Relaxed structures from a DFT study of an O vacancy in a stack of amorphous ZrO2 between TiN(001) electrodes with 5.2 more O per nm²

They can include metastable forms and reference structures, such as a clean host or a free molecule. Learned potentials proposed many of the starting structures, and made any amorphous part.

A periodic cell (N65O115Ti65Zr52), relaxed in r2SCAN:
297
Lattice="10.79 0 0 0 10.79 0 -0.3467 -0.4592 28.3002" pbc="T T T"
Ti 5.866 1.71 0
Ti 3.357 3.374 0.007
Ti 5.074 5.87 0.033
Ti 2.525 7.54 0.048
Ti 6.711 8.294 0.019
N 10.431 0.428 0.099
N 7.961 2.09 0.122
N 2.959 5.474 0.125
N 0.478 7.171 0.114
N 8.795 8.741 0.137
N 6.28 10.389 0.11
N 3.786 1.279 0.219
N 1.314 2.953 0.155
N 5.486 3.76 0.16
N 9.639 4.562 0.165
N 7.13 6.241 0.154
N 4.615 7.904 0.248
Ti 4.208 9.95 0.17
N 2.152 9.55 0.265
N 8.38 0.031 2.17
Ti 10.457 0.423 2.178
N 1.721 0.865 2.217
Ti 3.771 1.301 2.244
N 5.884 1.69 2.175
Ti 7.984 2.109 2.207
N 10.038 2.511 2.176
Ti 1.295 2.909 2.224
N 3.383 3.364 2.173
Ti 5.495 3.769 2.236
N 7.553 4.173 2.198
Ti 9.621 4.591 2.207
N 0.897 5.024 2.177
Ti 2.953 5.419 2.24
N 5.051 5.835 2.197
Ti 7.153 6.245 2.246
N 9.208 6.672 2.175
Ti 0.46 7.126 2.21
N 2.547 7.503 2.2
N 6.722 8.329 2.187
Ti 8.824 8.764 2.198
N 0.068 9.174 2.246
N 4.219 9.993 2.243
Ti 6.324 10.408 2.244
Ti 4.635 7.894 2.269
Ti 2.094 9.605 2.271
Ti 8.375 0.037 4.338
N 10.453 0.451 4.317
Ti 5.893 1.691 4.32
N 7.961 2.108 4.315
N 1.321 2.942 4.347
Ti 3.392 3.361 4.345
N 5.471 3.769 4.342
N 9.62 4.601 4.324
N 2.975 5.43 4.347
Ti 5.051 5.848 4.331
Ti 9.207 6.675 4.31
N 0.482 7.095 4.336
Ti 6.722 8.338 4.302
N 8.788 8.747 4.322
Ti 4.231 9.993 4.318
N 6.303 10.409 4.335
Ti 1.732 0.865 4.404
N 3.808 1.281 4.365
Ti 10.035 2.521 4.356
Ti 7.548 4.175 4.356
Ti 0.904 5.024 4.357
N 7.132 6.257 4.351
Ti 2.551 7.505 4.362
N 4.642 7.919 4.368
Ti 0.069 9.167 4.389
N 2.149 9.584 4.381
Ti 10.47 0.446 6.436
Ti 7.952 2.118 6.411
Ti 5.457 3.773 6.44
Ti 9.612 4.633 6.447
Ti 0.437 7.088 6.449
Ti 8.749 8.717 6.434
Ti 6.263 10.396 6.443
N 8.374 0.039 6.452
N 1.75 0.868 6.539
Ti 3.831 1.267 6.493
N 5.893 1.703 6.477
N 10.039 2.529 6.49
Ti 1.339 2.939 6.459
N 3.398 3.358 6.528
N 7.539 4.185 6.492
N 0.908 5.019 6.502
Ti 2.99 5.444 6.457
N 5.06 5.844 6.496
Ti 7.144 6.269 6.456
N 9.191 6.681 6.469
N 2.562 7.51 6.511
Ti 4.688 7.931 6.477
N 6.717 8.332 6.479
N 0.079 9.165 6.497
Ti 2.208 9.598 6.479
N 4.234 9.99 6.493
N 10.443 0.466 8.47
N 3.859 1.291 8.533
N 7.976 2.112 8.54
N 5.456 3.779 8.536
N 9.612 4.602 8.459
N 0.43 7.087 8.546
N 4.645 7.889 8.478
N 8.786 8.776 8.466
N 6.302 10.439 8.457
Ti 8.381 0.054 8.603
Ti 10.015 2.524 8.627
N 3 5.443 8.55
N 7.141 6.237 8.564
Ti 0.016 9.15 8.627
Ti 1.726 0.842 8.692
N 1.325 2.939 8.667
Ti 7.559 4.155 8.675
Ti 0.866 5.085 8.663
Ti 2.59 7.507 8.672
N 2.195 9.604 8.672
Ti 5.884 1.737 8.797
Ti 3.455 3.35 8.76
Ti 5.042 5.833 8.793
Ti 9.114 6.711 9.04
Ti 6.765 8.344 9.07
Ti 4.429 9.945 9.075
O 8.225 0.053 10.444
O 5.643 9.041 10.436
O 7.865 7.739 10.539
O 0.041 9.258 10.496
O 1.547 0.906 10.644
O 6.061 1.889 10.623
O 10.002 2.581 10.598
O 7.559 3.995 10.573
O 0.931 4.927 10.552
O 2.626 7.672 10.562
O 3.337 3.166 10.732
O 5.197 5.918 10.659
O 9.333 5.909 10.701
O 3.843 10.542 10.818
Zr 1.266 2.965 11.1
Zr 2.012 9.617 11.182
Zr 8.177 1.964 11.389
Zr 7.342 5.79 11.57
Zr 9.139 9.415 11.837
Zr 3.8 6.75 12.079
Zr 4.877 2.943 12.265
Zr 10.637 5.676 12.271
Zr 5.336 10.027 12.258
O 9.364 0.538 12.473
O 10.076 7.649 12.516
O 7.241 9.288 12.53
O 3.693 8.712 12.657
O 5.956 1.091 12.949
O 1.061 3.911 12.905
O 6.29 4.243 12.93
O 1.761 6.624 12.888
O 3.793 4.826 12.97
O 6.144 6.876 12.987
O 1.032 9.805 12.95
O 8.719 5.266 13.074
O 8.36 2.578 13.384
O 3.684 0.022 13.863
O 4.153 2.532 14.021
O 9.179 9.315 14.128
O 3.895 6.81 14.243
Zr 0.323 8.106 14.218
Zr 1.802 0.403 14.405
Zr 2.158 5.155 14.419
Zr 7.298 8.285 14.394
O 5.644 9.42 14.381
Zr 9.047 0.888 14.452
O 0.209 1.577 14.499
Zr 5.409 5.368 14.471
O 0.093 5.971 14.47
Zr 8.281 4.14 14.826
Zr 3.751 8.766 14.936
Zr 5.21 1.004 15.031
O 7.114 6.349 15.27
O 1.774 9.379 15.334
O 7.242 0.776 15.604
O 6.47 3.862 15.655
O 9.154 2.597 15.903
O 1.996 6.672 15.919
O 2.204 1.385 16.101
O 1.005 4.11 16.061
O 4.083 4.951 16.073
O 10.385 7.977 16.068
O 9.802 0.136 16.349
O 9.049 5.273 16.436
O 4.353 10.325 16.423
O 4.551 7.749 16.531
O 7.24 8.552 16.485
O 4.652 2.059 16.683
Zr 0.368 2.245 16.658
Zr 0.134 5.971 16.735
Zr 7.875 6.749 17.364
Zr 8.246 0.947 17.513
Zr 5.456 3.654 17.549
Zr 3.325 6.341 17.499
Zr -0.077 9.397 17.598
Zr 5.539 9.078 17.811
O 0.952 0.423 17.973
Zr 3.172 1.001 17.96
O 9.788 7.238 18.227
O 7.194 2.685 18.282
O 6.611 5.483 18.346
O 6.67 -0.017 18.355
O 9.794 2.111 18.419
O 1.459 5.947 18.388
O 1.822 2.671 18.587
O 4.045 4.781 18.633
O 1.588 8.724 18.583
O 9.246 10.083 18.773
O 4.301 7.586 19.014
O 7.021 7.969 18.983
O 4.283 10.258 18.998
O 4.452 2.229 19.133
O 9.718 4.874 19.134
Zr 0.395 1.378 19.83
Zr 8.35 3.628 19.793
Zr 0.046 6.441 19.932
O 2.333 0.462 20.031
Zr 2.989 3.7 20.047
Zr 2.943 9.006 20.04
Zr 5.906 0.886 20.159
Zr 5.909 6.559 20.294
Zr 8.139 9.249 20.465
O 7.966 0.564 20.707
O 9.919 8.11 20.737
O 6.538 2.689 20.881
O 6.123 9.677 20.893
O 7.372 5.07 21.022
O 9.627 2.668 21.088
O 1.806 5.099 21.105
O 1.591 7.641 21.052
O 1.387 2.593 21.216
O 4.613 5.222 21.288
O 0.093 0.152 21.498
O 7.207 7.511 21.536
O 4.338 7.746 21.567
O 3.796 2.889 21.657
O 10.052 5.512 21.658
O 4.776 0.656 21.896
Zr 2.756 1.084 22.034
O 2.851 9.767 21.991
Zr 2.925 6.367 22.343
Zr 0.396 8.864 22.34
Zr 9.019 1.049 22.434
Zr 5.682 3.664 22.399
Zr 0.355 4.023 22.467
O 8.869 9.656 22.45
Zr 5.008 9.498 22.63
Zr 8.27 6.176 22.674
O 7.702 2.412 23.377
O 9.981 7.586 23.543
O 10.377 2.461 23.639
O 6.675 5.117 23.596
O 1.913 7.736 23.582
O 2.128 1.817 23.842
O 1.455 5.099 23.83
O 4.898 2.829 24.042
O 3.964 5.681 23.992
O 6.606 9.912 23.967
O 1.033 10.085 23.961
O 9.486 4.911 24.069
O 7.524 7.369 24.238
O 3.938 -0.221 24.37
O 9.393 0.283 24.384
O 4.652 8.201 24.376
Zr 8.574 9.158 24.5
Zr 0.463 1.029 24.941
Zr 8.626 3.243 24.893
Zr 5.714 6.516 24.893
Zr 2.443 9.026 25.057
Zr 3.802 1.754 25.186
Zr -0.282 6.394 25.297
Zr 2.733 5.169 25.613
Zr 5.64 9.808 25.78
O 9.965 8.272 26.002
O 2.022 7.104 26.232
O 1.995 1.14 26.307
O 9.838 2.153 26.284
O 7.271 3.637 26.326
O 0.701 4.787 26.348
O 7.76 10.091 26.326
O 5.339 1.01 26.413
O 3.181 3.349 26.377
O 4.651 5.609 26.439
O 8.953 5.931 26.439
O 6.203 7.88 26.468
O 0.863 9.921 26.496
O 3.763 9.4 26.613
Ti -0.224 8.808 27.761
Ti 1.457 0.333 27.955
Ti 7.19 3.696 28.105
Ti 7.998 10.323 28.127
Ti 9.713 2.077 28.157
Ti 0.547 4.552 28.195
Ti 8.846 6.222 28.216

A periodic cell (N65O115Ti65Zr52), relaxed in r2SCAN:
297
Lattice="10.79 0 0 0 10.79 0 -0.3467 -0.4592 28.3002" pbc="T T T"
Ti 5.875 1.72 0.001
Ti 3.364 3.376 0
Ti 5.082 5.875 0.048
Ti 2.534 7.551 0.049
Ti 6.719 8.301 0.029
N 10.438 0.435 0.101
N 7.969 2.097 0.126
N 2.97 5.482 0.127
N 0.484 7.18 0.118
N 6.288 10.396 0.114
N 3.793 1.29 0.218
N 1.324 2.96 0.152
N 5.496 3.768 0.167
N 9.645 4.57 0.169
N 7.14 6.249 0.169
N 8.802 8.75 0.151
Ti 4.216 9.959 0.172
N 4.623 7.913 0.253
N 2.159 9.558 0.268
N 8.387 0.04 2.177
Ti 10.465 0.431 2.183
N 1.729 0.873 2.213
Ti 3.779 1.308 2.247
N 5.893 1.698 2.179
Ti 7.994 2.118 2.213
N 10.046 2.519 2.174
Ti 1.301 2.915 2.225
N 3.393 3.373 2.172
Ti 5.508 3.777 2.239
N 7.561 4.182 2.206
Ti 9.628 4.599 2.215
N 0.906 5.032 2.174
Ti 2.964 5.428 2.244
N 5.061 5.845 2.206
N 9.216 6.681 2.19
Ti 0.47 7.137 2.219
N 2.555 7.513 2.203
N 6.729 8.338 2.196
Ti 8.832 8.772 2.208
N 4.227 10.002 2.245
Ti 6.332 10.418 2.246
Ti 7.16 6.253 2.259
Ti 4.641 7.905 2.273
N 0.074 9.182 2.251
Ti 2.102 9.613 2.274
Ti 8.379 0.042 4.349
N 10.459 0.459 4.32
Ti 5.901 1.698 4.323
N 7.97 2.118 4.324
N 1.33 2.951 4.336
N 5.482 3.78 4.345
N 9.631 4.608 4.328
Ti 0.916 5.032 4.343
N 2.986 5.441 4.343
Ti 5.061 5.862 4.338
Ti 9.219 6.683 4.338
N 0.493 7.104 4.34
Ti 6.732 8.35 4.311
N 8.795 8.756 4.337
Ti 4.243 10.002 4.321
N 6.311 10.419 4.343
Ti 1.742 0.872 4.394
N 3.818 1.289 4.364
Ti 10.045 2.527 4.351
Ti 3.406 3.369 4.358
Ti 7.556 4.185 4.368
N 7.142 6.267 4.367
Ti 2.561 7.519 4.37
N 4.65 7.93 4.377
Ti 0.071 9.178 4.394
N 2.156 9.593 4.384
Ti 10.474 0.459 6.438
Ti 7.959 2.13 6.421
Ti 1.342 2.953 6.44
Ti 5.485 3.785 6.444
Ti 9.628 4.62 6.438
Ti 3.006 5.465 6.445
Ti 0.462 7.091 6.446
N 8.376 0.048 6.463
N 1.759 0.877 6.519
Ti 3.849 1.269 6.485
N 5.903 1.714 6.485
N 10.048 2.538 6.489
N 3.413 3.37 6.509
N 7.552 4.2 6.507
N 0.926 5.027 6.493
N 5.074 5.861 6.511
Ti 7.139 6.287 6.468
N 9.202 6.684 6.508
N 2.574 7.525 6.513
Ti 4.704 7.952 6.502
N 6.723 8.346 6.458
Ti 8.744 8.734 6.454
N 0.079 9.171 6.505
Ti 2.21 9.607 6.485
N 4.241 10.002 6.494
Ti 6.269 10.406 6.463
N 10.44 0.475 8.456
N 3.872 1.301 8.536
N 5.478 3.794 8.54
N 9.647 4.588 8.456
N 3.01 5.464 8.543
N 0.478 7.087 8.54
N 4.663 7.908 8.504
N 8.775 8.76 8.515
N 6.305 10.461 8.48
Ti 8.371 0.083 8.601
N 7.983 2.126 8.571
N 1.339 2.951 8.603
Ti -0.005 9.162 8.642
Ti 1.732 0.871 8.678
Ti 10.06 2.558 8.658
Ti 3.453 3.38 8.662
Ti 7.549 4.155 8.7
Ti 0.939 5.048 8.724
N 7.14 6.271 8.653
Ti 2.574 7.516 8.661
N 2.19 9.62 8.666
Ti 5.056 5.874 8.81
Ti 9.238 6.6 8.845
Ti 5.875 1.754 8.852
Ti 4.44 9.972 9.114
Ti 6.811 8.348 9.232
O 8.214 0.099 10.443
O 5.572 9.148 10.497
O -0.004 9.3 10.492
O 1.499 0.913 10.551
O 10.071 2.612 10.616
O 3.357 3.307 10.603
O 7.601 4.018 10.58
O 0.966 4.891 10.583
O 9.307 6.062 10.607
O 2.609 7.698 10.56
O 6.014 1.895 10.72
O 5.142 5.96 10.704
O 7.691 7.895 10.802
O 3.785 -0.175 10.867
Zr 1.971 9.652 11.136
Zr 1.405 2.907 11.297
Zr 8.26 2.015 11.368
Zr 7.3 5.845 11.546
Zr 9.044 9.432 11.819
Zr 3.692 6.745 12.089
Zr 4.653 2.899 12.193
Zr 10.584 5.726 12.215
Zr 5.21 10.1 12.347
O 9.439 0.559 12.438
O 10.066 7.718 12.486
O 3.692 8.699 12.669
O 7.168 9.63 12.68
O 2.694 2.057 12.806
O 1.743 6.611 12.834
O 6.111 4.251 12.869
O 1.088 9.905 12.915
O 0.829 4.037 12.976
O 8.691 5.233 13.012
O 3.675 4.63 13.128
O 6.274 6.92 13.062
O 5.507 1.328 13.221
O 8.262 2.516 13.384
O 3.766 -0.095 14.086
Zr 1.9 0.65 14.145
O 9.185 9.344 14.122
O 3.909 6.778 14.205
Zr 0.281 8.217 14.215
Zr 9.095 0.859 14.424
Zr 2.032 5.142 14.396
O 0.183 1.612 14.517
Zr 5.459 5.401 14.461
O 0.062 6.095 14.472
Zr 7.3 8.3 14.451
O 5.621 9.338 14.518
Zr 8.321 4.117 14.832
Zr 3.639 8.726 15.004
Zr 5.359 0.732 15.249
O 7.168 6.328 15.318
O 1.733 9.409 15.271
O 7.331 0.609 15.633
O 6.507 3.84 15.6
O 9.13 2.558 15.903
O 2.043 6.666 15.93
O 2.216 1.397 16.029
O 0.992 4.121 16.023
O 4.216 4.949 16.149
O 10.367 8.01 16.076
O 9.862 0.138 16.357
O 4.641 2.077 16.502
O 9.102 5.232 16.452
O 7.252 8.496 16.539
Zr 0.39 2.203 16.626
O 4.542 7.726 16.571
O 4.311 10.27 16.578
Zr 0.157 6.012 16.725
Zr 7.912 6.685 17.391
Zr 8.313 0.894 17.55
Zr 5.467 3.636 17.525
Zr 3.357 6.301 17.519
Zr -0.013 9.394 17.577
Zr 3.164 0.937 17.919
Zr 5.563 8.988 17.892
O 0.998 0.426 17.957
O 7.209 2.628 18.237
O 9.842 7.218 18.227
O 6.691 -0.075 18.337
O 9.819 2.098 18.424
O 6.651 5.399 18.365
O 1.471 5.904 18.391
O 1.833 2.664 18.566
O 1.662 8.719 18.551
O 4.089 4.756 18.679
O 9.302 10.066 18.774
O 4.481 2.177 19.004
O 7.065 7.897 19.018
O 4.339 7.534 19.055
O 4.322 10.224 19.066
O 9.665 4.882 19.179
Zr 0.412 1.363 19.835
Zr 8.331 3.579 19.778
Zr 0.06 6.398 19.943
O 2.352 0.456 20.024
Zr 2.978 3.665 20.012
Zr 5.91 0.839 20.132
Zr 2.967 8.977 20.06
Zr 5.933 6.51 20.343
Zr 8.17 9.216 20.473
O 7.977 0.54 20.681
O 9.941 8.076 20.745
O 6.534 2.663 20.824
O 6.159 9.634 20.894
O 9.634 2.638 21.073
O 7.377 5.015 21.075
O 1.831 5.07 21.095
O 1.61 7.615 21.054
O 1.398 2.57 21.221
O 4.646 5.209 21.361
O 0.097 0.125 21.488
O 3.843 2.835 21.573
O 7.233 7.472 21.562
O 4.356 7.729 21.588
O 10.082 5.49 21.691
O 4.812 0.622 21.892
Zr 2.791 1.069 22.029
O 2.864 9.755 21.997
Zr 0.412 8.837 22.346
Zr 9.027 1.031 22.416
Zr 5.73 3.63 22.387
Zr 2.942 6.336 22.355
O 8.879 9.636 22.448
Zr 0.383 3.997 22.482
Zr 5.034 9.477 22.637
Zr 8.291 6.14 22.705
O 7.692 2.407 23.339
O 10.371 2.443 23.629
O 6.701 5.079 23.638
O 9.995 7.572 23.561
O 1.93 7.721 23.584
O 2.129 1.804 23.828
O 1.5 5.066 23.823
O 4.876 2.815 24.007
O 3.979 5.697 24.022
O 6.623 9.903 23.973
O 1.033 10.066 23.965
O 9.506 4.893 24.106
O 7.537 7.356 24.249
O 3.948 -0.222 24.365
O 9.388 0.28 24.377
O 4.668 8.204 24.393
Zr 8.585 9.15 24.507
Zr 0.466 1.017 24.936
Zr 8.614 3.223 24.881
Zr 5.731 6.505 24.91
Zr 2.458 9.018 25.055
Zr 3.803 1.747 25.184
Zr -0.284 6.395 25.331
Zr 2.747 5.173 25.628
Zr 5.65 9.808 25.786
O 9.969 8.281 26.013
O 2.034 7.113 26.241
O 1.997 1.149 26.301
O 9.839 2.152 26.277
O 7.282 3.633 26.329
O 7.77 10.094 26.331
O 5.347 1.016 26.411
O 3.199 3.349 26.379
O 0.712 4.798 26.356
O 4.667 5.607 26.456
O 8.942 5.95 26.454
O 6.214 7.882 26.478
O 0.87 9.93 26.498
O 3.77 9.411 26.616
Ti -0.214 8.82 27.77
Ti 1.463 0.343 27.955
Ti 7.203 3.704 28.11
Ti 8.005 10.33 28.131
Ti 9.72 2.084 28.153
Ti 0.555 4.561 28.213
Ti 8.852 6.231 28.231

A periodic cell (N65O115Ti65Zr52), relaxed in r2SCAN:
297
Lattice="10.79 0 0 0 10.79 0 -0.3467 -0.4592 28.3002" pbc="T T T"
Ti 5.07 5.866 0.032
Ti 6.712 8.288 0.024
N 10.425 0.426 0.105
N 7.959 2.086 0.124
N 2.958 5.466 0.127
N 0.478 7.164 0.116
Ti 2.524 7.532 0.055
N 8.793 8.737 0.143
N 6.28 10.386 0.112
N 3.788 1.276 0.22
N 1.316 2.951 0.155
N 5.483 3.758 0.162
N 9.638 4.56 0.169
N 7.129 6.238 0.16
Ti 4.21 9.945 0.172
N 4.614 7.899 0.251
N 2.154 9.542 0.267
N 8.379 0.029 2.172
Ti 10.455 0.422 2.178
N 1.722 0.862 2.212
Ti 3.772 1.299 2.244
N 5.884 1.688 2.175
Ti 7.981 2.107 2.208
N 10.037 2.51 2.175
Ti 1.297 2.907 2.222
N 3.383 3.361 2.173
Ti 5.492 3.766 2.237
N 7.552 4.172 2.203
Ti 9.622 4.59 2.209
N 0.896 5.02 2.181
Ti 2.951 5.412 2.244
N 5.05 5.831 2.201
N 9.207 6.669 2.18
Ti 0.46 7.121 2.213
N 2.546 7.498 2.2
N 6.72 8.325 2.191
Ti 8.823 8.76 2.201
N 0.067 9.17 2.243
N 4.219 9.989 2.243
Ti 6.323 10.407 2.245
Ti 7.152 6.241 2.251
Ti 4.634 7.889 2.271
Ti 2.093 9.6 2.269
Ti 8.374 0.034 4.34
N 10.452 0.449 4.309
Ti 5.892 1.691 4.321
N 7.96 2.108 4.314
N 1.322 2.942 4.342
Ti 3.393 3.361 4.348
N 5.471 3.768 4.343
N 9.62 4.601 4.329
Ti 5.051 5.846 4.338
Ti 9.207 6.674 4.317
N 0.482 7.091 4.343
Ti 6.719 8.335 4.305
N 8.787 8.745 4.323
Ti 4.231 9.988 4.315
N 6.302 10.407 4.335
Ti 1.732 0.864 4.401
N 3.81 1.279 4.359
Ti 10.037 2.523 4.355
Ti 7.548 4.177 4.361
Ti 0.903 5.021 4.357
N 2.974 5.428 4.354
N 7.132 6.256 4.355
Ti 2.551 7.5 4.359
N 4.64 7.916 4.371
Ti 0.069 9.163 4.384
N 2.149 9.579 4.375
N 8.37 0.037 6.447
Ti 10.467 0.444 6.421
Ti 7.945 2.121 6.408
Ti 5.459 3.775 6.442
Ti 8.749 8.717 6.43
Ti 6.258 10.391 6.442
N 1.755 0.864 6.513
Ti 3.843 1.262 6.479
N 5.895 1.702 6.479
N 10.038 2.529 6.481
Ti 1.346 2.951 6.462
N 3.403 3.358 6.523
N 7.54 4.189 6.498
Ti 9.615 4.634 6.454
N 0.908 5.019 6.519
Ti 2.985 5.447 6.468
N 5.059 5.845 6.508
Ti 7.141 6.273 6.459
N 9.191 6.683 6.484
Ti 0.443 7.081 6.46
N 2.562 7.505 6.515
Ti 4.684 7.931 6.484
N 6.714 8.332 6.479
N 0.08 9.162 6.491
Ti 2.214 9.579 6.47
N 4.234 9.987 6.48
N 10.437 0.468 8.44
N 3.866 1.276 8.532
N 7.973 2.115 8.538
N 5.467 3.783 8.535
N 9.609 4.603 8.47
N 4.644 7.89 8.494
N 8.783 8.781 8.466
N 6.291 10.433 8.463
Ti 8.377 0.05 8.568
Ti 1.754 0.824 8.616
Ti 10.01 2.501 8.604
N 1.337 2.935 8.622
N 2.997 5.441 8.573
N 7.138 6.252 8.575
N 0.431 7.086 8.565
Ti 0.024 9.168 8.629
N 2.206 9.596 8.638
Ti 7.569 4.16 8.678
Ti 0.845 5.068 8.718
Ti 2.586 7.511 8.71
Ti 5.888 1.738 8.809
Ti 3.473 3.36 8.755
Ti 5.055 5.836 8.794
Ti 9.098 6.744 9.008
Ti 6.731 8.369 9.086
Ti 4.405 9.962 9.106
O 8.211 0.061 10.425
O 5.607 9.053 10.463
O 0.022 9.38 10.467
O 1.568 0.872 10.555
O 6.076 1.925 10.639
O 10.004 2.511 10.567
O 7.586 4.023 10.597
O 0.825 4.812 10.608
O 2.592 7.677 10.582
O 7.847 7.793 10.567
O 3.418 3.183 10.702
O 5.229 5.896 10.686
O 9.317 5.999 10.712
O 3.819 10.561 10.87
Zr 1.311 2.843 11.028
Zr 1.978 9.656 11.251
Zr 8.203 1.971 11.377
Zr 7.353 5.795 11.598
Zr 9.058 9.433 11.761
Zr 3.8 6.696 12.069
Zr -0.138 5.903 12.238
Zr 4.907 2.955 12.285
Zr 5.278 10.002 12.31
O 10.435 7.857 12.381
O 9.303 0.517 12.484
O 1.931 6.03 12.597
O 7.196 9.293 12.557
O 3.62 8.668 12.669
O 5.936 1.091 12.974
O 1.529 2.932 12.975
O 6.406 4.215 13.032
O 6.139 6.877 13.033
O 1.174 10.131 13.005
O 3.984 4.75 13.088
O 8.797 5.405 13.124
O 8.478 2.616 13.373
O 3.678 -0.066 13.956
O 3.99 2.357 13.954
Zr 2.06 1.201 14.064
O 9.148 9.3 14.077
O 3.799 6.811 14.233
Zr 0.253 8.454 14.295
O 0.315 6.207 14.376
Zr 7.243 8.29 14.431
O 5.611 9.406 14.435
Zr 9.035 0.878 14.48
Zr 2.283 5.236 14.513
Zr 5.439 5.413 14.52
O 0.173 1.391 14.74
Zr 8.263 4.13 14.807
Zr 3.599 8.828 14.983
Zr 5.218 0.929 15.057
O 7.136 6.373 15.312
O 1.707 9.329 15.43
O 7.225 0.78 15.601
O 6.47 3.894 15.687
O 9.125 2.587 15.926
O 2.304 1.593 16.006
O 0.982 4.161 15.964
O 2.057 6.669 16.02
O 4.075 4.964 16.083
O 10.289 7.988 16.075
O 9.621 -0.026 16.387
O 9.114 5.297 16.358
O 4.531 7.769 16.539
O 7.242 8.541 16.524
O 4.321 10.34 16.484
O 4.723 2.057 16.665
Zr 0.398 2.283 16.655
Zr 0.171 6.031 16.711
Zr 7.921 6.738 17.381
Zr 8.265 0.958 17.535
Zr 5.473 3.655 17.576
Zr 3.351 6.363 17.571
Zr -0.022 9.402 17.572
O 0.99 0.441 17.815
Zr 5.562 9.051 17.825
Zr 3.196 0.986 17.88
O 9.843 7.267 18.24
O 7.177 2.689 18.329
O 6.605 5.504 18.328
O 6.751 -0.068 18.397
O 9.814 2.129 18.404
O 1.448 5.903 18.408
O 1.795 2.658 18.532
O 1.671 8.712 18.529
O 4.048 4.766 18.653
O 9.481 10.198 18.937
O 4.356 7.594 19.042
O 7.075 7.97 19.013
O 4.337 10.265 19.022
O 4.419 2.204 19.109
O 9.608 4.925 19.132
Zr 0.353 1.264 19.766
Zr 8.32 3.634 19.842
O 2.291 0.409 19.945
Zr 0.038 6.425 19.944
Zr 2.927 3.662 19.996
Zr 2.953 9.028 20.035
Zr 5.897 0.867 20.166
Zr 5.933 6.597 20.327
Zr 8.185 9.275 20.484
O 7.972 0.596 20.727
O 9.953 8.107 20.763
O 6.478 2.682 20.91
O 6.169 9.69 20.945
O 7.331 5.067 21.049
O 1.62 7.61 21.023
O 1.333 2.554 21.14
O 9.6 2.686 21.117
O 1.781 5.068 21.095
O 4.601 5.263 21.308
O 0.146 0.171 21.554
O 3.735 2.892 21.633
O 7.25 7.518 21.556
O 4.347 7.781 21.586
O 10.034 5.489 21.659
O 4.683 0.616 21.843
Zr 2.668 1.076 21.99
O 2.732 9.759 21.983
Zr 2.922 6.34 22.325
Zr 0.455 8.866 22.337
Zr 5.622 3.701 22.386
Zr 0.348 3.996 22.444
Zr 9.024 1.063 22.457
O 8.886 9.669 22.454
Zr 5.005 9.508 22.648
Zr 8.273 6.165 22.7
O 7.712 2.392 23.41
O 6.676 5.107 23.614
O 9.994 7.58 23.554
O 1.934 7.719 23.574
O 10.384 2.457 23.654
O 2.116 1.781 23.824
O 1.475 5.075 23.806
O 4.873 2.823 24.02
O 3.975 5.673 23.988
O 6.609 9.899 23.965
O 1.019 10.045 24.009
O 9.494 4.908 24.081
O 7.531 7.362 24.259
O 3.945 -0.24 24.369
O 9.392 0.278 24.406
O 4.653 8.195 24.393
Zr 8.594 9.15 24.496
Zr 8.63 3.244 24.907
Zr 5.717 6.508 24.901
Zr 0.459 1.011 24.954
Zr 2.45 8.998 25.067
Zr 3.794 1.734 25.166
Zr -0.281 6.397 25.302
Zr 2.734 5.158 25.595
Zr 5.645 9.797 25.784
O 9.968 8.271 26.014
O 2.018 7.095 26.225
O 2.002 1.136 26.31
O 9.84 2.148 26.295
O 7.265 3.639 26.335
O 0.704 4.781 26.344
O 7.76 10.082 26.328
O 5.333 1.006 26.408
O 3.185 3.341 26.366
O 4.645 5.603 26.442
O 8.953 5.929 26.444
O 6.202 7.872 26.479
O 0.855 9.927 26.519
O 3.765 9.397 26.619
Ti -0.224 8.809 27.772
Ti 1.459 0.334 27.964
Ti 7.188 3.695 28.11
Ti 7.995 10.319 28.126
Ti 9.709 2.072 28.163
Ti 0.548 4.549 28.19
Ti 8.847 6.219 28.218
Ti 5.516 1.248 28.293
Ti 3.011 2.913 28.291
